Relaxed crystal structures

Sc2W3C5 (R-3m), relaxed in r2SCAN:
{"group": "R-3m", "cell": {"a": 3.122, "c": 38.953}, "sites": [["W", "3a", 0, 0, 0], ["W", "6c", 0, 0, 0.1982], ["Sc", "6c", 0, 0, 0.4003], ["C", "6c", 0, 0, 0.3019], ["C", "6c", 0, 0, 0.1039], ["C", "3b", 0, 0, 0.5]]}

LuWC2 (Fd-3m), relaxed in r2SCAN:
{"group": "Fd-3m", "origin": 2, "cell": {"a": 9.117}, "sites": [["Lu", "16c", 0, 0, 0], ["W", "16d", 0.5, 0.5, 0.5], ["C", "32e", 0.2592, 0.2592, 0.2592]]}
